Relaxed structures: Fm-3m LiCl(100) on Fm-3m BaTe(100)

2 cells of LiCl(100) on 1 of BaTe(100), with [010] along [011]; the film is strained by −2.3% and −2.3% in the plane and +1.8% along its normal. The learned potential PET-MAD placed the film on the substrate, for up to three pairs of terminations. DFT then relaxed up to 6 Å on each side of the interface, with the rest of the substrate held and the rest of the film rigid, and the same atoms of each slab alone.

The interface (6 Ba, 16 Cl, 16 Li and 6 Te atoms), relaxed in r2SCAN+rVV10:
44
Lattice="4.9642 0 0 0 4.9642 0 0 0 53.76" pbc="T T F"
Te 0.005 0.005 7.428
Ba 2.488 2.485 7.507
Ba 0.006 0.006 10.909
Te 2.486 2.489 10.929
Te 0 0 14.431
Ba 2.482 2.482 14.431
Ba 0 0 17.941
Te 2.482 2.482 17.941
Ba 2.474 2.474 21.428
Te 4.956 4.957 21.464
Te 2.468 2.472 24.845
Ba 4.951 4.955 24.946
Li 2.458 2.461 27.716
Cl 4.94 2.457 28.133
Cl 2.456 4.941 28.136
Li 4.943 4.936 28.59
Cl 2.455 2.457 30.837
Li 4.936 2.457 30.824
Li 2.455 4.941 30.817
Cl 4.937 4.939 30.892
Li 2.454 2.456 33.437
Cl 4.936 2.456 33.437
Cl 2.454 4.938 33.437
Li 4.936 4.938 33.437
Cl 2.454 2.456 36.024
Li 4.936 2.456 36.024
Li 2.454 4.938 36.024
Cl 4.936 4.938 36.024
Li 2.454 2.456 38.612
Cl 4.936 2.456 38.612
Cl 2.454 4.938 38.612
Li 4.936 4.938 38.612
Cl 2.454 2.456 41.2
Li 4.936 2.456 41.2
Li 2.454 4.938 41.2
Cl 4.936 4.938 41.2
Li 2.46 2.459 43.825
Cl 4.936 2.454 43.758
Cl 2.454 4.936 43.758
Li 4.942 4.941 43.825
Li 4.938 2.458 46.21
Li 2.456 4.94 46.21
Cl 2.456 2.454 46.394
Cl 4.938 4.936 46.394

The strained slab of Fm-3m LiCl(100) alone (16 Cl and 16 Li atoms), relaxed in r2SCAN+rVV10:
32
Lattice="4.9642 0 0 0 4.9642 0 0 0 32" pbc="T T F"
Cl 4.93 2.451 6.923
Cl 2.448 4.934 6.924
Li 2.446 2.455 7.114
Li 4.93 4.936 7.121
Li 4.93 2.453 9.477
Li 2.448 4.937 9.482
Cl 2.448 2.454 9.559
Cl 4.932 4.934 9.56
Li 2.448 2.454 12.119
Cl 4.93 2.454 12.119
Cl 2.448 4.936 12.119
Li 4.93 4.936 12.119
Cl 2.448 2.454 14.707
Li 4.93 2.454 14.707
Li 2.448 4.936 14.707
Cl 4.93 4.936 14.707
Li 2.448 2.454 17.294
Cl 4.93 2.454 17.294
Cl 2.448 4.936 17.294
Li 4.93 4.936 17.294
Cl 2.448 2.454 19.882
Li 4.93 2.454 19.882
Li 2.448 4.936 19.882
Cl 4.93 4.936 19.882
Cl 4.931 2.452 22.44
Cl 2.449 4.934 22.44
Li 2.455 2.457 22.507
Li 4.937 4.939 22.507
Li 4.933 2.456 24.892
Li 2.451 4.938 24.892
Cl 2.451 2.452 25.077
Cl 4.933 4.934 25.077
